Relaxed crystal structures

As (R-3m), relaxed in r2SCAN+rVV10:
{"group": "R-3m", "cell": {"a": 3.65, "c": 24.697}, "sites": [["As", "6c", 0, 0, 0.1056], ["As", "6c", 0, 0, 0.2818]]}

SrSbAs2 (C2/m), relaxed in r2SCAN+rVV10:
{"group": "C2/m", "cell": {"a": 9.736, "b": 7.913, "c": 6.13, "beta": 112.15}, "sites": [["Sr", "4i", 0.1537, 0, 0.3206], ["Sb", "4i", 0.5117, 0, 0.2358], ["As", "8j", 0.3502, 0.274, 0.1946]]}

BaSbAs2 (C2/m), relaxed in r2SCAN+rVV10:
{"group": "C2/m", "cell": {"a": 10.328, "b": 7.985, "c": 6.243, "beta": 112.72}, "sites": [["Ba", "4i", 0.1551, 0, 0.3221], ["Sb", "4i", 0.5018, 0, 0.2284], ["As", "8j", 0.3502, 0.2738, 0.1851]]}

SbAs (P2/m), relaxed in r2SCAN+rVV10:
{"group": "P2/m", "cell": {"a": 6.88, "b": 4.03, "c": 4.4, "beta": 118.25}, "sites": [["Sb", "2m", 0.2588, 0, 0.2754], ["As", "2n", 0.2048, 0.5, 0.6428]]}

SbAs3 (C2/m), relaxed in r2SCAN+rVV10:
{"group": "C2/m", "cell": {"a": 8.805, "b": 7.782, "c": 6.026, "beta": 99.14}, "sites": [["Sb", "4i", -0.0027, 0, 0.2548], ["As", "4i", 0.4847, 0, 0.2043], ["As", "8j", 0.7928, 0.2639, 0.2048]]}

CaSbAs2 (P-1), relaxed in r2SCAN+rVV10:
{"group": "P-1", "cell": {"a": 6.003, "b": 6.087, "c": 6.048, "alpha": 109.73, "beta": 103.68, "gamma": 80.96}, "sites": [["Ca", "2i", 0.1824, 0.0994, 0.3269], ["Sb", "2i", 0.5201, 0.5189, 0.2417], ["As", "2i", 0.0725, 0.5679, 0.2205], ["As", "2i", 0.6477, 0.072, 0.1817]]}
